Relaxed surfaces of Sc4SbS2 (Cmcm)

Miller indices refer to the conventional cell with roughly a = 3.8 Å, b = 12.1 Å, c = 12.4 Å. A slab's termination, or an adsorbate's site, needn't be the most stable one. Unless it was free, the lattice is the bulk crystal's, which may come from another functional.

A (130) slab (16 S, 8 Sb and 32 Sc atoms), relaxed in RPBE:
56
Lattice="8.4287 0 0 0 12.5015 0 0 0 25.1332" pbc="T T F"
Sb 7.814 9.376 7.236
Sc 2.2 9.376 7.789
S 2.881 6.939 7.937
S 2.881 11.813 7.937
Sc 5.383 7.778 8.038
Sc 5.383 10.974 8.038
S 6.314 0.781 8.454
S 6.314 5.469 8.454
Sc 0.373 6.338 8.552
Sc 0.373 12.414 8.552
Sb 1.377 3.125 8.89
Sc 3.856 1.422 9.04
Sc 3.856 4.829 9.04
Sc 6.847 3.125 9.267
Sc 8.276 9.376 10.234
Sb 5.341 9.376 10.426
Sc 2.8 7.697 10.534
Sc 2.8 11.056 10.534
S 0.32 6.997 10.98
S 0.32 11.755 10.98
Sc 6.255 6.262 11.086
Sc 6.255 12.49 11.086
S 3.746 0.706 11.495
S 3.746 5.544 11.495
Sc 1.296 1.48 11.655
Sc 1.296 4.771 11.655
Sc 4.404 3.125 11.841
Sb 7.298 3.125 12.105
Sb 2.563 9.376 13.028
Sc 5.458 9.376 13.293
Sc 0.137 7.731 13.478
Sc 0.137 11.021 13.478
S 6.116 6.957 13.638
S 6.116 11.795 13.638
Sc 3.607 0.011 14.048
Sc 3.607 6.24 14.048
S 1.113 0.746 14.153
S 1.113 5.505 14.153
Sc 7.061 1.446 14.599
Sc 7.061 4.805 14.599
Sb 4.521 3.125 14.707
Sc 1.586 3.125 14.899
Sc 3.014 9.376 15.866
Sc 6.006 7.672 16.093
Sc 6.006 11.08 16.093
Sb 0.056 9.376 16.243
Sc 1.06 0.087 16.581
Sc 1.06 6.164 16.581
S 3.548 7.032 16.679
S 3.548 11.72 16.679
Sc 4.479 1.527 17.096
Sc 4.479 4.723 17.096
S 6.981 0.689 17.196
S 6.981 5.562 17.196
Sc 7.662 3.125 17.344
Sb 2.048 3.125 17.897

A (130) slab with O added as an adsorbate (1 O, 16 S, 8 Sb and 32 Sc atoms), relaxed in RPBE with the first 28 atoms held:
57
Lattice="8.4287 0 0 0 12.5015 0 0 0 25.1332" pbc="T T F"
Sb 7.814 9.376 5.986
Sc 2.2 9.376 6.539
S 2.881 6.939 6.687
S 2.881 11.813 6.687
Sc 5.383 7.778 6.788
Sc 5.383 10.974 6.788
S 6.314 0.781 7.204
S 6.314 5.469 7.204
Sc 0.373 6.338 7.302
Sc 0.373 12.414 7.302
Sb 1.377 3.125 7.64
Sc 3.856 1.422 7.79
Sc 3.856 4.829 7.79
Sc 6.847 3.125 8.017
Sc 8.276 9.376 8.984
Sb 5.341 9.376 9.176
Sc 2.8 7.697 9.284
Sc 2.8 11.056 9.284
S 0.32 6.997 9.73
S 0.32 11.755 9.73
Sc 6.255 6.262 9.836
Sc 6.255 12.49 9.836
S 3.746 0.706 10.245
S 3.746 5.544 10.245
Sc 1.296 1.48 10.405
Sc 1.296 4.771 10.405
Sc 4.404 3.125 10.591
Sb 7.298 3.125 10.855
Sb 2.561 9.376 11.784
Sc 5.446 9.376 12.031
Sc 0.133 7.732 12.219
Sc 0.133 11.02 12.219
S 6.113 6.956 12.381
S 6.113 11.796 12.381
Sc 3.6 6.263 12.789
Sc 3.6 12.489 12.789
S 1.113 0.747 12.903
S 1.113 5.504 12.903
Sc 7.061 1.448 13.333
Sc 7.061 4.803 13.333
Sb 4.527 3.125 13.48
Sc 1.598 3.125 13.607
Sc 3.035 9.376 14.628
Sc 6.021 7.703 14.804
Sc 6.021 11.049 14.804
Sb 0.083 9.376 14.986
Sc 1.11 0.088 15.315
Sc 1.11 6.163 15.315
S 3.582 7.024 15.451
S 3.582 11.729 15.451
S 7.06 0.605 15.881
S 7.06 5.646 15.881
Sc 4.533 1.601 15.957
Sc 4.533 4.65 15.957
Sc 7.46 3.125 16.195
Sb 1.921 3.125 16.585
O 5.516 3.125 16.859

A (130) slab with O added as an adsorbate (1 O, 16 S, 8 Sb and 32 Sc atoms), relaxed in RPBE with the first 28 atoms held:
57
Lattice="8.4287 0 0 0 12.5015 0 0 0 25.1332" pbc="T T F"
Sb 7.814 9.376 5.986
Sc 2.2 9.376 6.539
S 2.881 6.939 6.687
S 2.881 11.813 6.687
Sc 5.383 7.778 6.788
Sc 5.383 10.974 6.788
S 6.314 0.781 7.204
S 6.314 5.469 7.204
Sc 0.373 6.338 7.302
Sc 0.373 12.414 7.302
Sb 1.377 3.125 7.64
Sc 3.856 1.422 7.79
Sc 3.856 4.829 7.79
Sc 6.847 3.125 8.017
Sc 8.276 9.376 8.984
Sb 5.341 9.376 9.176
Sc 2.8 7.697 9.284
Sc 2.8 11.056 9.284
S 0.32 6.997 9.73
S 0.32 11.755 9.73
Sc 6.255 6.262 9.836
Sc 6.255 12.49 9.836
S 3.746 0.706 10.245
S 3.746 5.544 10.245
Sc 1.296 1.48 10.405
Sc 1.296 4.771 10.405
Sc 4.404 3.125 10.591
Sb 7.298 3.125 10.855
Sb 2.564 9.374 11.781
Sc 5.459 9.376 12.127
Sc 0.14 7.722 12.232
Sc 0.14 11.03 12.231
S 6.118 6.929 12.369
S 6.118 11.824 12.369
Sc 3.634 0.152 12.81
Sc 3.632 6.104 12.808
S 1.121 0.754 12.903
S 1.121 5.497 12.903
Sc 7.079 1.472 13.375
Sc 7.08 4.779 13.375
Sb 4.53 3.126 13.457
Sc 1.603 3.125 13.658
O 5.158 9.377 14.332
Sc 3.089 9.377 14.583
Sc 6.073 7.609 14.787
Sc 6.073 11.145 14.787
Sb 0.113 9.377 15.004
Sc 1.079 0.141 15.336
Sc 1.08 6.111 15.336
S 3.536 6.985 15.43
S 3.534 11.769 15.432
Sc 4.537 1.549 15.858
Sc 4.537 4.703 15.858
S 7.025 0.708 16.012
S 7.025 5.544 16.011
Sc 7.724 3.126 16.139
Sb 2.098 3.127 16.66
